Relaxed surfaces of ScGa4Mo3Mn2Ru6 (R-3m)

Miller indices refer to the conventional cell with roughly a = 8.7 Å, c = 10.6 Å. A slab's termination, or an adsorbate's site, needn't be the most stable one. Unless it was free, the lattice is the bulk crystal's, which may come from another functional.

A (11-20) slab (24 Ga, 12 Mn, 18 Mo, 36 Ru and 6 Sc atoms), relaxed in r2SCAN with the first 32 atoms held:
96
Lattice="8.6703 0 0 0.0631 12.2391 0 0 0 25.7467" pbc="T T F"
Mo 0 0 11.769
Sc 4.335 0 11.769
Ru 2.137 1.571 11.769
Mn 6.575 1.575 11.769
Ga 0.016 3.06 11.769
Ga 4.351 3.06 11.769
Mn 2.127 4.544 11.769
Ru 6.565 4.549 11.769
Mo 0.032 6.12 11.769
Sc 4.367 6.12 11.769
Ru 2.168 7.69 11.769
Mn 6.607 7.695 11.769
Ga 0.047 9.179 11.769
Ga 4.382 9.179 11.769
Mn 2.158 10.664 11.769
Ru 6.597 10.668 11.769
Ga 2.168 0 13.929
Ga 6.503 0 13.929
Ru 8.669 1.557 13.881
Mo 2.183 3.06 13.929
Mo 6.518 3.06 13.929
Ru 0.033 4.562 13.881
Ga 2.199 6.12 13.929
Ga 6.534 6.12 13.929
Ru 8.7 7.677 13.881
Mo 2.215 9.179 13.929
Mo 6.55 9.179 13.929
Ru 0.065 10.682 13.881
Ru 4.334 1.557 13.977
Ru 4.368 4.562 13.977
Ru 4.365 7.677 13.977
Ru 4.4 10.682 13.977
Ga 4.351 3.06 7.177
Ga 4.382 9.179 7.177
Sc 0 0 7.373
Ga 0.016 3.06 7.409
Sc 0.032 6.12 7.373
Ga 0.047 9.179 7.409
Mn 2.27 1.598 7.476
Mn 6.432 4.521 7.476
Mn 2.301 7.718 7.476
Mn 6.463 10.641 7.476
Mo 4.335 0 7.553
Ru 6.447 1.647 7.594
Ru 2.255 4.473 7.594
Mo 4.367 6.12 7.553
Ru 6.478 7.766 7.594
Ru 2.286 10.593 7.594
Ru 4.283 1.569 9.545
Ru 4.419 4.551 9.545
Ru 4.315 7.688 9.545
Ru 4.45 10.671 9.545
Ga 6.521 0.022 9.615
Ru 0.04 1.545 9.643
Mo 6.523 3.039 9.605
Mo 2.179 3.08 9.605
Ru 8.662 4.575 9.643
Ga 2.181 6.098 9.615
Ga 6.552 6.141 9.615
Ru 0.071 7.664 9.643
Mo 2.21 9.2 9.605
Mo 6.555 9.159 9.605
Ru 8.693 10.694 9.643
Ga 2.213 12.218 9.615
Sc 0 0 16.079
Mn 2.235 1.573 16.131
Ru 6.484 1.593 16.097
Ga 0.016 3.06 16.09
Ga 4.351 3.06 16.083
Ru 2.218 4.526 16.097
Mn 6.467 4.546 16.131
Sc 0.032 6.12 16.079
Mn 2.266 7.693 16.131
Ru 6.515 7.713 16.097
Ga 0.047 9.179 16.09
Ga 4.382 9.179 16.083
Ru 2.25 10.646 16.097
Mn 6.498 10.666 16.131
Mo 4.335 0 16.154
Mo 4.367 6.12 16.154
Ru 4.302 1.534 18.099
Ru 4.4 4.585 18.099
Ru 4.334 7.654 18.099
Ru 4.431 10.705 18.099
Ru 0.043 1.497 18.166
Mo 2.1 3.049 18.178
Mo 6.601 3.07 18.178
Ru 8.658 4.623 18.166
Ru 0.075 7.616 18.166
Mo 2.132 9.169 18.178
Mo 6.633 9.19 18.178
Ru 8.69 10.742 18.166
Ga 6.481 0.023 18.419
Ga 2.221 6.096 18.419
Ga 6.513 6.143 18.419
Ga 2.252 12.216 18.419

A (01-12) slab (24 Ga, 12 Mn, 18 Mo, 36 Ru and 6 Sc atoms), relaxed in r2SCAN with the first 32 atoms held:
96
Lattice="8.6387 0 0 0 12.2393 0 0 0 25.8117" pbc="T T F"
Mn 4.319 1.52 11.785
Mo 2.16 3.004 11.849
Mo 6.479 3.004 11.849
Ru 4.319 4.493 11.81
Ga 2.16 6.064 11.849
Ga 6.479 6.064 11.849
Mn 4.319 7.64 11.785
Mo 2.16 9.124 11.849
Mo 6.479 9.124 11.849
Ru 4.319 10.613 11.81
Ga 2.16 12.183 11.849
Ga 6.479 12.183 11.849
Ru 0 1.515 11.888
Mn 0 4.488 11.914
Ru 0 7.635 11.888
Mn 0 10.608 11.914
Ru 2.111 1.49 14.027
Ru 6.527 1.49 14.027
Ga 0 2.993 14.017
Ga 4.319 2.993 14.017
Ru 2.111 4.495 14.007
Ru 6.527 4.495 14.007
Mo 0 6.053 14.017
Sc 4.319 6.053 14.017
Ru 2.111 7.61 14.027
Ru 6.527 7.61 14.027
Ga 0 9.112 14.017
Ga 4.319 9.112 14.017
Ru 2.111 10.615 14.007
Ru 6.527 10.615 14.007
Mo 0 12.172 14.017
Sc 4.319 12.172 14.017
Mn 0 1.584 7.307
Mn 0 7.704 7.307
Mn 4.319 4.51 7.371
Ga 2.148 6.086 7.421
Ga 6.49 6.086 7.421
Mn 4.319 10.629 7.371
Ga 2.148 12.206 7.421
Ga 6.49 12.206 7.421
Ru 4.319 1.485 7.635
Mo 2.149 3.02 7.625
Mo 6.49 3.02 7.625
Ru 0 4.467 7.568
Ru 4.319 7.604 7.635
Mo 2.149 9.139 7.625
Mo 6.49 9.139 7.625
Ru 0 10.587 7.568
Ga 4.319 3.056 9.642
Sc 0 6.103 9.63
Mo 4.319 6.066 9.613
Ga 4.319 9.176 9.642
Sc 0 12.223 9.63
Mo 4.319 12.186 9.613
Ru 2.207 1.52 9.709
Ru 6.432 1.52 9.709
Ga 0 3.014 9.679
Ru 2.212 4.543 9.669
Ru 6.426 4.543 9.669
Ru 2.207 7.639 9.709
Ru 6.432 7.639 9.709
Ga 0 9.133 9.679
Ru 2.212 10.662 9.669
Ru 6.426 10.662 9.669
Mn 0 1.46 16.188
Ru 4.319 1.489 16.224
Mo 2.149 2.977 16.2
Mo 6.49 2.977 16.2
Ru 0 4.5 16.161
Ga 2.152 6.034 16.176
Ga 6.486 6.034 16.176
Mn 0 7.58 16.188
Ru 4.319 7.608 16.224
Mo 2.149 9.097 16.2
Mo 6.49 9.097 16.2
Ru 0 10.62 16.161
Ga 2.152 12.154 16.176
Ga 6.486 12.154 16.176
Mn 4.319 4.426 16.278
Mn 4.319 10.546 16.278
Ru 2.191 1.516 18.191
Ru 6.448 1.516 18.191
Ru 2.249 4.424 18.189
Ru 6.39 4.424 18.189
Mo 4.319 6.026 18.228
Ru 2.191 7.635 18.191
Ru 6.448 7.635 18.191
Ru 2.249 10.544 18.189
Ru 6.39 10.544 18.189
Mo 4.319 12.145 18.228
Ga 0 2.976 18.48
Ga 0 9.096 18.48
Sc 0 5.962 18.587
Sc 0 12.082 18.587
Ga 4.319 2.923 18.672
Ga 4.319 9.043 18.672

A (10-11) slab (16 Ga, 8 Mn, 12 Mo, 24 Ru and 4 Sc atoms), relaxed in r2SCAN with the first 32 atoms held:
64
Lattice="8.6387 0 0 0 8.6703 0 0 0 25.5817" pbc="T T F"
Mn 4.319 2.095 10.437
Ru 0 2.198 10.441
Mn 0 6.43 10.437
Ru 4.319 6.534 10.441
Ru 2.208 0.002 10.455
Ru 6.431 0.002 10.455
Ru 2.111 4.337 10.455
Ru 6.527 4.337 10.455
Sc 0 0 12.012
Mo 4.319 0 12.012
Ga 2.16 2.168 12.012
Ga 6.479 2.168 12.012
Mo 0 4.335 12.012
Sc 4.319 4.335 12.012
Ga 2.16 6.503 12.012
Ga 6.479 6.503 12.012
Ru 4.319 2.137 13.583
Mn 0 2.24 13.588
Ru 2.111 4.334 13.57
Ru 6.527 4.334 13.57
Ru 0 6.472 13.583
Mn 4.319 6.575 13.588
Ru 2.208 8.669 13.57
Ru 6.431 8.669 13.57
Ga 0 0.016 15.072
Ga 4.319 0.016 15.072
Mo 2.16 2.183 15.072
Mo 6.479 2.183 15.072
Ga 0 4.351 15.072
Ga 4.319 4.351 15.072
Mo 2.16 6.518 15.072
Mo 6.479 6.518 15.072
Mn 0 2.053 7.177
Mn 4.319 6.388 7.177
Ru 2.193 4.318 7.599
Ru 6.445 4.318 7.599
Ru 2.126 8.653 7.599
Ru 6.513 8.653 7.599
Ru 4.319 2.149 7.684
Ru 0 6.484 7.684
Mo 2.138 2.15 8.846
Mo 6.501 2.15 8.846
Ga 0 4.218 8.843
Mo 2.181 6.485 8.846
Mo 6.457 6.485 8.846
Ga 4.319 8.553 8.843
Ga 0 0.031 8.983
Ga 4.319 4.366 8.983
Mn 4.319 2.138 16.511
Mn 0 6.473 16.511
Ru 2.193 0.013 16.601
Ru 6.446 0.013 16.601
Ru 0 2.236 16.611
Ru 2.127 4.348 16.601
Ru 6.512 4.348 16.601
Ru 4.319 6.571 16.611
Mo 4.319 0.267 18.056
Ga 2.19 2.196 18.061
Ga 6.448 2.196 18.061
Mo 0 4.602 18.056
Ga 2.129 6.531 18.061
Ga 6.51 6.531 18.061
Sc 0 0.092 18.221
Sc 4.319 4.427 18.221

A (0001) slab (16 Ga, 8 Mn, 12 Mo, 24 Ru and 4 Sc atoms, net moment 1.6 μB), relaxed in r2SCAN with the first 24 atoms held:
64
Lattice="8.6387 0 0 -4.3193 7.4813 0 0 0 28.2058" pbc="T T F"
Mo 2.16 1.247 11.891
Mo 6.479 1.247 11.891
Sc 0 4.988 11.891
Mo 4.319 4.988 11.891
Mn 0 0 12.698
Ru 4.319 0.056 12.785
Ru 2.208 3.713 12.785
Ru 6.431 3.713 12.785
Ga 0 2.494 13.664
Ga 4.319 2.494 13.664
Ga -2.16 6.234 13.664
Ga 2.16 6.234 13.664
Ru 2.208 1.275 14.542
Ru 6.431 1.275 14.542
Ru 4.319 4.932 14.542
Mn 0 4.988 14.629
Sc 0 0 15.437
Mo 4.319 0 15.437
Mo -2.16 3.741 15.437
Mo 2.16 3.741 15.437
Mn 4.319 2.494 16.244
Ru 0 2.55 16.331
Ru -2.111 6.206 16.331
Ru 2.111 6.206 16.331
Mn 0 0 7.444
Ru -1.626 4.049 7.587
Ru 1.626 4.049 7.587
Ru 0 6.865 7.587
Sc 4.319 2.494 8.025
Mo 0 2.47 8.518
Mo -2.18 6.246 8.518
Mo 2.18 6.246 8.518
Ru 2.14 1.236 9.115
Ru 6.498 1.236 9.115
Ru 4.319 5.01 9.115
Mn 0 4.988 9.26
Ga 0 0 10.109
Ga 4.319 0.04 10.1
Ga 2.194 3.721 10.1
Ga 6.444 3.721 10.1
Mn 4.319 2.494 10.984
Ru 0 2.433 11.051
Ru -2.212 6.265 11.051
Ru 2.212 6.265 11.051
Ga 2.169 1.252 17.174
Ga 6.47 1.252 17.174
Ga 0 4.988 17.209
Ga 4.319 4.977 17.174
Ru -2.128 3.759 17.975
Ru 2.128 3.759 17.975
Ru 0 7.444 17.975
Mn 0 0 18.115
Mo 0 2.539 19.178
Sc 4.319 2.494 19.164
Mo -2.12 6.212 19.178
Mo 2.12 6.212 19.178
Ru 2.056 1.187 19.676
Ru 6.583 1.187 19.676
Mn 0 4.988 19.73
Ru 4.319 5.108 19.676
Ga 4.319 0.013 20.529
Ga 2.171 3.734 20.529
Ga 6.468 3.734 20.529
Ga 0 0 20.703
